Relaxed structures from a DFT study of the reaction SiH4(g) → SiH3* + H* (dissociative adsorption; SiH3 goes to the Sn atom and H to the Ge atom) at neighbouring atoms of two dimers in one row (bare Ge and bare Sn) on clean Ge(001)-2×1

They can include metastable forms and reference structures, such as a clean host or a free molecule. Learned potentials proposed many of the starting structures, and made any amorphous part.

A slab (Ge111H36SiSn), relaxed in r2SCAN+rVV10 with the first 64 atoms held:
149
Lattice="16.001 0 0 0 16.001 0 0 0 25" pbc="T T F"
H 2 0.829 6
H 6 0.829 6
H 10.001 0.829 6
H 14.001 0.829 6
H 2 3.171 6
H 6 3.171 6
H 10.001 3.171 6
H 14.001 3.171 6
H 2 4.829 6
H 6 4.829 6
H 10.001 4.829 6
H 14.001 4.829 6
H 2 7.171 6
H 6 7.171 6
H 10.001 7.171 6
H 14.001 7.171 6
H 2 8.83 6
H 6 8.83 6
H 10.001 8.83 6
H 14.001 8.83 6
H 2 11.172 6
H 6 11.172 6
H 10.001 11.172 6
H 14.001 11.172 6
H 2 12.83 6
H 6 12.83 6
H 10.001 12.83 6
H 14.001 12.83 6
H 2 15.172 6
H 6 15.172 6
H 10.001 15.172 6
H 14.001 15.172 6
Ge 2 2 7
Ge 6 2 7
Ge 10.001 2 7
Ge 14.001 2 7
Ge 2 6 7
Ge 6 6 7
Ge 10.001 6 7
Ge 14.001 6 7
Ge 2 10.001 7
Ge 6 10.001 7
Ge 10.001 10.001 7
Ge 14.001 10.001 7
Ge 2 14.001 7
Ge 6 14.001 7
Ge 10.001 14.001 7
Ge 14.001 14.001 7
Ge 0 2 8.414
Ge 4 2 8.414
Ge 8.001 2 8.414
Ge 12.001 2 8.414
Ge 0 6 8.414
Ge 4 6 8.414
Ge 8.001 6 8.414
Ge 12.001 6 8.414
Ge 0 10.001 8.414
Ge 4 10.001 8.414
Ge 8.001 10.001 8.414
Ge 12.001 10.001 8.414
Ge 0 14.001 8.414
Ge 4 14.001 8.414
Ge 8.001 14.001 8.414
Ge 12.001 14.001 8.414
Ge 4.061 0.003 9.821
Ge 7.992 -0.001 9.829
Ge 12.057 -0.001 9.829
Ge 15.987 0.002 9.823
Ge 4.012 4 9.824
Ge 7.936 4.001 9.825
Ge 12.015 3.996 9.819
Ge 15.937 4 9.823
Ge 4.06 7.999 9.82
Ge 7.991 8.002 9.827
Ge 12.058 8.002 9.825
Ge 15.988 8 9.822
Ge 4.019 12 9.828
Ge 7.94 12 9.828
Ge 12.016 12.002 9.821
Ge 15.94 12.001 9.822
Ge 2.031 0.002 11.143
Ge 1.966 4.001 11.146
Ge 9.973 3.991 11.138
Ge 2.031 8.001 11.143
Ge 1.971 12 11.144
Ge 9.978 11.997 11.145
Ge 10.032 8.01 11.158
Ge 10.031 15.984 11.168
Ge 6.027 0.007 11.323
Ge 14.03 0.004 11.325
Ge 5.966 4.005 11.331
Ge 13.967 3.999 11.325
Ge 6.025 7.997 11.321
Ge 14.03 7.998 11.32
Ge 5.974 12 11.339
Ge 13.972 12.004 11.322
Ge 1.997 2 12.535
Ge 9.996 1.997 12.543
Ge 1.997 6.002 12.535
Ge 9.998 5.988 12.517
Ge 1.998 10 12.535
Ge 2 14.002 12.531
Ge 9.993 10.019 12.55
Ge 9.996 13.973 12.559
Ge 5.997 2.006 12.79
Ge 13.997 2.002 12.789
Ge 5.997 6.005 12.793
Ge 13.987 5.998 12.781
Ge 5.996 9.985 12.787
Ge 13.996 9.999 12.771
Ge 5.997 14.016 12.784
Ge 14.005 14.006 12.78
Ge 3.911 1.874 14.129
Ge 11.912 1.882 14.134
Ge 0.082 2.127 14.127
Ge 8.075 2.168 14.142
Ge 0.071 5.862 14.117
Ge 8.106 5.859 14.094
Ge 3.907 6.131 14.134
Ge 11.904 6.137 14.121
Ge 3.91 9.871 14.132
Ge 11.925 9.872 14.123
Ge 0.073 10.136 14.115
Ge 8.083 10.093 14.116
Ge 0.087 13.872 14.122
Ge 8.068 13.931 14.136
Ge 3.913 14.136 14.125
Ge 11.931 14.128 14.13
Ge 0.984 0 14.915
Ge 8.99 0.049 14.894
Ge 3.008 4.001 14.917
Ge 11.006 4.011 14.915
Ge 0.946 7.998 14.895
Ge 3.016 12.006 14.91
Ge 8.964 7.976 14.976
Ge 11.109 12 14.971
Ge 3.375 0.002 15.741
Ge 11.373 0.005 15.733
Ge 0.615 4 15.738
Ge 8.617 4.032 15.741
Ge 3.322 8.002 15.73
Ge 0.625 12 15.732
Ge 11.406 8.003 15.758
Sn 8.564 11.999 15.989
H 6.186 6.725 16.678
H 6.178 9.188 16.709
H 8.25 7.963 16.885
Si 6.767 7.951 17.262
H 6.723 7.933 18.742

A slab (Ge111H36SiSn), relaxed in r2SCAN+rVV10 with the first 64 atoms held:
149
Lattice="16.001 0 0 0 16.001 0 0 0 25" pbc="T T F"
H 2 0.829 6
H 6 0.829 6
H 10.001 0.829 6
H 14.001 0.829 6
H 2 3.171 6
H 6 3.171 6
H 10.001 3.171 6
H 14.001 3.171 6
H 2 4.829 6
H 6 4.829 6
H 10.001 4.829 6
H 14.001 4.829 6
H 2 7.171 6
H 6 7.171 6
H 10.001 7.171 6
H 14.001 7.171 6
H 2 8.83 6
H 6 8.83 6
H 10.001 8.83 6
H 14.001 8.83 6
H 2 11.172 6
H 6 11.172 6
H 10.001 11.172 6
H 14.001 11.172 6
H 2 12.83 6
H 6 12.83 6
H 10.001 12.83 6
H 14.001 12.83 6
H 2 15.172 6
H 6 15.172 6
H 10.001 15.172 6
H 14.001 15.172 6
Ge 2 2 7
Ge 6 2 7
Ge 10.001 2 7
Ge 14.001 2 7
Ge 2 6 7
Ge 6 6 7
Ge 10.001 6 7
Ge 14.001 6 7
Ge 2 10.001 7
Ge 6 10.001 7
Ge 10.001 10.001 7
Ge 14.001 10.001 7
Ge 2 14.001 7
Ge 6 14.001 7
Ge 10.001 14.001 7
Ge 14.001 14.001 7
Ge 0 2 8.414
Ge 4 2 8.414
Ge 8.001 2 8.414
Ge 12.001 2 8.414
Ge 0 6 8.414
Ge 4 6 8.414
Ge 8.001 6 8.414
Ge 12.001 6 8.414
Ge 0 10.001 8.414
Ge 4 10.001 8.414
Ge 8.001 10.001 8.414
Ge 12.001 10.001 8.414
Ge 0 14.001 8.414
Ge 4 14.001 8.414
Ge 8.001 14.001 8.414
Ge 12.001 14.001 8.414
Ge 4.062 0.003 9.82
Ge 7.992 -0.001 9.829
Ge 12.058 -0.001 9.828
Ge 15.988 0.002 9.823
Ge 4.01 4 9.823
Ge 7.935 4 9.823
Ge 12.015 3.997 9.821
Ge 15.935 4.001 9.823
Ge 4.062 7.999 9.82
Ge 7.992 8.002 9.828
Ge 12.057 8.002 9.827
Ge 15.989 8 9.822
Ge 4.018 12.001 9.826
Ge 7.94 12.001 9.826
Ge 12.016 12.001 9.822
Ge 15.938 12.001 9.822
Ge 2.033 0.001 11.142
Ge 1.965 4 11.143
Ge 9.971 3.993 11.136
Ge 2.033 8.001 11.142
Ge 1.969 12 11.141
Ge 9.976 11.996 11.144
Ge 10.032 8.012 11.163
Ge 10.033 15.983 11.167
Ge 6.027 0.006 11.321
Ge 14.031 0.005 11.324
Ge 5.965 4.003 11.326
Ge 13.968 4.001 11.329
Ge 6.026 7.998 11.32
Ge 14.031 7.997 11.322
Ge 5.973 12.003 11.335
Ge 13.972 12.001 11.325
Ge 1.997 2 12.533
Ge 9.996 1.998 12.541
Ge 1.997 6.001 12.532
Ge 9.994 5.988 12.522
Ge 1.998 10.001 12.533
Ge 1.999 14.001 12.53
Ge 9.989 10.022 12.556
Ge 9.998 13.972 12.558
Ge 5.995 2.005 12.787
Ge 13.997 2.002 12.789
Ge 5.997 6.001 12.786
Ge 13.993 6.001 12.789
Ge 5.995 9.99 12.782
Ge 13.999 9.995 12.776
Ge 5.994 14.016 12.783
Ge 14.005 14.006 12.778
Ge 3.91 1.874 14.126
Ge 11.912 1.88 14.133
Ge 0.082 2.13 14.127
Ge 8.072 2.164 14.136
Ge 0.081 5.871 14.125
Ge 8.096 5.851 14.097
Ge 3.912 6.133 14.126
Ge 11.902 6.134 14.122
Ge 3.913 9.873 14.124
Ge 11.924 9.872 14.125
Ge 0.081 10.128 14.121
Ge 8.072 10.103 14.12
Ge 0.085 13.873 14.12
Ge 8.067 13.93 14.13
Ge 3.912 14.135 14.124
Ge 11.932 14.127 14.129
Ge 0.983 0.001 14.912
Ge 8.987 0.047 14.889
Ge 3.01 4.004 14.912
Ge 11.007 4.008 14.919
Ge 0.98 8.001 14.914
Ge 3.013 12.004 14.908
Ge 8.942 7.977 14.959
Ge 11.11 12 14.977
Ge 3.373 0.003 15.739
Ge 11.37 0.004 15.731
Ge 0.62 4.002 15.739
Ge 8.614 4.023 15.742
Ge 3.374 8.004 15.738
Ge 11.383 8.002 15.744
Ge 0.619 12.001 15.732
Sn 8.559 12.007 15.991
H 7.962 7.974 16.723
Si 8.459 7.861 18.16
H 9.268 6.631 18.262
H 9.246 9.076 18.452
H 7.233 7.785 18.988

A slab (Ge111H36SiSn), relaxed in r2SCAN+rVV10 with the first 64 atoms held:
149
Lattice="16.001 0 0 0 16.001 0 0 0 25" pbc="T T F"
H 2 0.829 6
H 6 0.829 6
H 10.001 0.829 6
H 14.001 0.829 6
H 2 3.171 6
H 6 3.171 6
H 10.001 3.171 6
H 14.001 3.171 6
H 2 4.829 6
H 6 4.829 6
H 10.001 4.829 6
H 14.001 4.829 6
H 2 7.171 6
H 6 7.171 6
H 10.001 7.171 6
H 14.001 7.171 6
H 2 8.83 6
H 6 8.83 6
H 10.001 8.83 6
H 14.001 8.83 6
H 2 11.172 6
H 6 11.172 6
H 10.001 11.172 6
H 14.001 11.172 6
H 2 12.83 6
H 6 12.83 6
H 10.001 12.83 6
H 14.001 12.83 6
H 2 15.172 6
H 6 15.172 6
H 10.001 15.172 6
H 14.001 15.172 6
Ge 2 2 7
Ge 6 2 7
Ge 10.001 2 7
Ge 14.001 2 7
Ge 2 6 7
Ge 6 6 7
Ge 10.001 6 7
Ge 14.001 6 7
Ge 2 10.001 7
Ge 6 10.001 7
Ge 10.001 10.001 7
Ge 14.001 10.001 7
Ge 2 14.001 7
Ge 6 14.001 7
Ge 10.001 14.001 7
Ge 14.001 14.001 7
Ge 0 2 8.414
Ge 4 2 8.414
Ge 8.001 2 8.414
Ge 12.001 2 8.414
Ge 0 6 8.414
Ge 4 6 8.414
Ge 8.001 6 8.414
Ge 12.001 6 8.414
Ge 0 10.001 8.414
Ge 4 10.001 8.414
Ge 8.001 10.001 8.414
Ge 12.001 10.001 8.414
Ge 0 14.001 8.414
Ge 4 14.001 8.414
Ge 8.001 14.001 8.414
Ge 12.001 14.001 8.414
Ge 4.052 0.002 9.821
Ge 7.99 0.001 9.826
Ge 12.059 0 9.827
Ge 15.978 0.002 9.822
Ge 4.013 4 9.827
Ge 7.937 4 9.826
Ge 12.015 4 9.825
Ge 15.939 4 9.822
Ge 4.052 7.998 9.822
Ge 7.989 7.999 9.826
Ge 12.057 8.001 9.827
Ge 15.978 8 9.823
Ge 4.013 12 9.826
Ge 7.959 12.001 9.82
Ge 12.024 12 9.824
Ge 15.937 12 9.821
Ge 2.02 0.004 11.14
Ge 1.968 3.999 11.147
Ge 9.968 4.001 11.147
Ge 2.021 7.999 11.143
Ge 1.967 11.999 11.144
Ge 10.025 8.008 11.16
Ge 9.982 11.999 11.15
Ge 10.028 15.996 11.158
Ge 6.024 0.014 11.317
Ge 5.97 4 11.334
Ge 13.974 3.999 11.329
Ge 6.025 7.984 11.318
Ge 14.026 8.01 11.333
Ge 5.989 11.999 11.313
Ge 13.98 12.001 11.336
Ge 14.026 15.99 11.334
Ge 2.001 1.999 12.539
Ge 10.011 2.003 12.544
Ge 1.998 6 12.534
Ge 10.01 5.999 12.541
Ge 1.998 9.995 12.53
Ge 10.074 10.009 12.548
Ge 1.998 14.008 12.52
Ge 10.079 13.993 12.54
Ge 5.999 2.001 12.8
Ge 14.009 1.997 12.784
Ge 5.998 5.998 12.803
Ge 14.007 6.001 12.783
Ge 5.971 9.993 12.761
Ge 13.982 10.002 12.804
Ge 5.971 14.005 12.759
Ge 13.985 13.999 12.806
Ge 3.912 1.866 14.139
Ge 11.933 1.87 14.136
Ge 0.088 2.122 14.132
Ge 8.088 2.172 14.139
Ge 8.089 5.829 14.139
Ge 0.086 5.873 14.128
Ge 3.906 6.128 14.134
Ge 11.93 6.132 14.132
Ge 3.895 9.864 14.113
Ge 8.063 9.928 14.092
Ge 0.082 10.139 14.12
Ge 0.088 13.859 14.119
Ge 3.889 14.135 14.101
Ge 8.069 14.075 14.078
Ge 11.913 10.008 14.185
Ge 11.914 13.996 14.183
Ge 9.089 0.104 14.91
Ge 3.004 3.996 14.922
Ge 11.033 4 14.924
Ge 9.091 7.896 14.915
Ge 0.978 8.009 14.907
Ge 0.986 15.987 14.913
Ge 3.034 12.003 14.978
Sn 9.281 12.004 15.165
Ge 0.614 3.999 15.74
Ge 3.367 8.004 15.739
Ge 11.456 8.035 15.718
Ge 3.38 15.985 15.741
Ge 11.453 15.966 15.717
Ge 8.641 4 15.761
Ge 0.595 11.998 15.762
Ge 11.876 12.003 15.779
H 6.13 12.512 16.38
H 3.807 12.039 16.905
H 5.496 10.361 17.349
Si 5.245 11.818 17.344
H 5.368 12.405 18.697

A slab (Ge111H38SiSn), relaxed in r2SCAN+rVV10 with the first 64 atoms held:
151
Lattice="16.001 0 0 0 16.001 0 0 0 25" pbc="T T F"
H 2 0.829 6
H 6 0.829 6
H 10.001 0.829 6
H 14.001 0.829 6
H 2 3.171 6
H 6 3.171 6
H 10.001 3.171 6
H 14.001 3.171 6
H 2 4.829 6
H 6 4.829 6
H 10.001 4.829 6
H 14.001 4.829 6
H 2 7.171 6
H 6 7.171 6
H 10.001 7.171 6
H 14.001 7.171 6
H 2 8.83 6
H 6 8.83 6
H 10.001 8.83 6
H 14.001 8.83 6
H 2 11.172 6
H 6 11.172 6
H 10.001 11.172 6
H 14.001 11.172 6
H 2 12.83 6
H 6 12.83 6
H 10.001 12.83 6
H 14.001 12.83 6
H 2 15.172 6
H 6 15.172 6
H 10.001 15.172 6
H 14.001 15.172 6
Ge 2 2 7
Ge 6 2 7
Ge 10.001 2 7
Ge 14.001 2 7
Ge 2 6 7
Ge 6 6 7
Ge 10.001 6 7
Ge 14.001 6 7
Ge 2 10.001 7
Ge 6 10.001 7
Ge 10.001 10.001 7
Ge 14.001 10.001 7
Ge 2 14.001 7
Ge 6 14.001 7
Ge 10.001 14.001 7
Ge 14.001 14.001 7
Ge 0 2 8.414
Ge 4 2 8.414
Ge 8.001 2 8.414
Ge 12.001 2 8.414
Ge 0 6 8.414
Ge 4 6 8.414
Ge 8.001 6 8.414
Ge 12.001 6 8.414
Ge 0 10.001 8.414
Ge 4 10.001 8.414
Ge 8.001 10.001 8.414
Ge 12.001 10.001 8.414
Ge 0 14.001 8.414
Ge 4 14.001 8.414
Ge 8.001 14.001 8.414
Ge 12.001 14.001 8.414
Ge 4.055 0.004 9.817
Ge 7.992 0.003 9.825
Ge 12.057 0.002 9.826
Ge 15.983 0.001 9.826
Ge 4.017 4.001 9.826
Ge 7.94 3.999 9.824
Ge 12.015 3.995 9.821
Ge 15.942 3.999 9.821
Ge 4.058 7.998 9.82
Ge 7.985 8 9.822
Ge 12.046 8.001 9.824
Ge 15.986 8 9.825
Ge 4.018 12 9.828
Ge 7.954 12.001 9.825
Ge 12.019 12.001 9.822
Ge 15.94 12.001 9.824
Ge 2.029 0 11.144
Ge 1.97 4 11.144
Ge 9.975 3.998 11.143
Ge 2.03 7.999 11.146
Ge 1.97 12 11.146
Ge 9.984 11.993 11.15
Ge 10.018 8.01 11.153
Ge 10.03 15.988 11.159
Ge 6.023 0.016 11.311
Ge 5.974 4.01 11.334
Ge 13.974 3.993 11.321
Ge 6.023 7.989 11.321
Ge 14.019 8.003 11.318
Ge 5.986 11.997 11.326
Ge 13.974 12.007 11.33
Ge 14.025 15.997 11.332
Ge 1.999 2 12.534
Ge 10 1.998 12.547
Ge 2 5.998 12.535
Ge 9.965 5.993 12.509
Ge 1.998 10 12.537
Ge 9.997 10.007 12.53
Ge 1.999 14.002 12.535
Ge 10.041 13.989 12.53
Ge 5.994 2.006 12.788
Ge 14.005 2 12.791
Ge 6.017 6.001 12.806
Ge 14.015 5.997 12.77
Ge 5.99 9.989 12.776
Ge 14.003 9.995 12.781
Ge 5.977 14.02 12.758
Ge 13.988 14.006 12.802
Ge 8.08 14.053 14.046
Ge 3.91 1.876 14.13
Ge 11.924 1.858 14.145
Ge 0.088 2.127 14.131
Ge 8.07 2.181 14.144
Ge 0.087 5.868 14.132
Ge 8.125 5.895 14.116
Ge 11.903 6.019 14.061
Ge 3.918 6.134 14.128
Ge 3.914 9.869 14.129
Ge 8.094 9.952 14.064
Ge 11.893 10.002 14.074
Ge 0.082 10.13 14.129
Ge 0.083 13.87 14.125
Ge 3.913 14.138 14.13
Ge 11.894 14.096 14.127
Ge 9.037 0.102 14.917
Ge 3.013 4.007 14.917
Ge 10.957 3.95 14.942
Ge 0.983 8.001 14.916
Ge 3.022 12.003 14.913
Ge 0.986 15.997 14.917
Ge 8.714 7.946 15.304
Ge 11.209 8.003 15.327
Ge 11.422 12.029 15.364
Sn 8.755 12.01 15.557
Ge 3.378 0.006 15.746
Ge 0.621 3.997 15.745
Ge 8.574 4.04 15.747
Ge 3.374 8 15.743
Ge 0.628 12.003 15.739
Ge 11.415 15.979 15.74
H 8.214 7.99 16.76
H 11.764 7.972 16.762
H 12.071 11.99 16.759
H 6.171 11.97 17.701
Si 7.642 12.089 17.876
H 7.949 13.383 18.535
H 8.125 10.975 18.728

A slab (Ge111H36SiSn), relaxed in r2SCAN+rVV10 with the first 64 atoms held:
149
Lattice="16.001 0 0 0 16.001 0 0 0 25" pbc="T T F"
H 2 0.829 6
H 6 0.829 6
H 10.001 0.829 6
H 14.001 0.829 6
H 2 3.171 6
H 6 3.171 6
H 10.001 3.171 6
H 14.001 3.171 6
H 2 4.829 6
H 6 4.829 6
H 10.001 4.829 6
H 14.001 4.829 6
H 2 7.171 6
H 6 7.171 6
H 10.001 7.171 6
H 14.001 7.171 6
H 2 8.83 6
H 6 8.83 6
H 10.001 8.83 6
H 14.001 8.83 6
H 2 11.172 6
H 6 11.172 6
H 10.001 11.172 6
H 14.001 11.172 6
H 2 12.83 6
H 6 12.83 6
H 10.001 12.83 6
H 14.001 12.83 6
H 2 15.172 6
H 6 15.172 6
H 10.001 15.172 6
H 14.001 15.172 6
Ge 2 2 7
Ge 6 2 7
Ge 10.001 2 7
Ge 14.001 2 7
Ge 2 6 7
Ge 6 6 7
Ge 10.001 6 7
Ge 14.001 6 7
Ge 2 10.001 7
Ge 6 10.001 7
Ge 10.001 10.001 7
Ge 14.001 10.001 7
Ge 2 14.001 7
Ge 6 14.001 7
Ge 10.001 14.001 7
Ge 14.001 14.001 7
Ge 0 2 8.414
Ge 4 2 8.414
Ge 8.001 2 8.414
Ge 12.001 2 8.414
Ge 0 6 8.414
Ge 4 6 8.414
Ge 8.001 6 8.414
Ge 12.001 6 8.414
Ge 0 10.001 8.414
Ge 4 10.001 8.414
Ge 8.001 10.001 8.414
Ge 12.001 10.001 8.414
Ge 0 14.001 8.414
Ge 4 14.001 8.414
Ge 8.001 14.001 8.414
Ge 12.001 14.001 8.414
Ge 4.055 0.004 9.816
Ge 7.99 0.002 9.824
Ge 12.057 0.001 9.826
Ge 15.984 0.001 9.825
Ge 4.016 4 9.825
Ge 7.939 4 9.824
Ge 12.014 3.996 9.82
Ge 15.942 3.999 9.82
Ge 4.059 7.998 9.82
Ge 7.986 8.001 9.826
Ge 12.046 8.001 9.827
Ge 15.986 8 9.824
Ge 4.019 12.001 9.827
Ge 7.956 11.999 9.829
Ge 12.018 12 9.826
Ge 15.941 12.002 9.822
Ge 2.029 0.001 11.144
Ge 1.969 4 11.143
Ge 9.974 3.995 11.142
Ge 2.03 8 11.144
Ge 1.971 12.001 11.144
Ge 10.022 8.003 11.165
Ge 9.989 11.984 11.164
Ge 10.029 15.986 11.157
Ge 6.02 0.018 11.309
Ge 14.027 0.001 11.328
Ge 5.971 4.009 11.33
Ge 13.975 3.994 11.318
Ge 6.021 7.989 11.322
Ge 14.021 8.002 11.318
Ge 5.983 11.999 11.327
Ge 13.976 12.01 11.329
Ge 1.999 2 12.533
Ge 9.999 1.995 12.541
Ge 2 6 12.533
Ge 9.957 5.988 12.52
Ge 1.997 10.001 12.534
Ge 1.999 14.002 12.534
Ge 10.031 13.983 12.536
Ge 9.972 9.996 12.558
Ge 5.994 2.007 12.787
Ge 14.003 2.003 12.788
Ge 6.013 5.998 12.804
Ge 14.016 5.997 12.767
Ge 5.979 9.991 12.775
Ge 14.009 9.997 12.777
Ge 5.972 14.023 12.757
Ge 13.992 14.011 12.797
Ge 3.911 1.877 14.128
Ge 11.919 1.875 14.133
Ge 0.087 2.129 14.128
Ge 8.071 2.186 14.139
Ge 0.087 5.869 14.128
Ge 8.111 5.888 14.119
Ge 11.914 6.041 14.07
Ge 3.916 6.134 14.125
Ge 3.908 9.871 14.128
Ge 8.062 9.949 14.088
Ge 11.915 10.009 14.088
Ge 0.084 10.132 14.126
Ge 0.083 13.874 14.123
Ge 3.91 14.139 14.131
Ge 8.068 14.056 14.054
Ge 11.904 14.117 14.126
Ge 0.985 -0.001 14.915
Ge 9.036 0.105 14.91
Ge 3.012 4.008 14.914
Ge 10.967 3.971 14.933
Ge 0.981 8.002 14.913
Ge 3.018 12.005 14.913
Ge 8.701 7.938 15.304
Ge 11.221 8.013 15.362
Ge 11.444 12.044 15.376
Sn 8.756 12.013 15.559
Ge 3.377 0.008 15.745
Ge 11.415 -0.001 15.731
Ge 0.62 3.999 15.743
Ge 8.582 4.038 15.749
Ge 3.371 8.001 15.741
Ge 0.622 12.005 15.738
H 8.189 7.97 16.757
H 6.126 12.019 17.64
Si 7.594 12.113 17.854
H 7.903 13.403 18.521
H 8.033 10.993 18.721
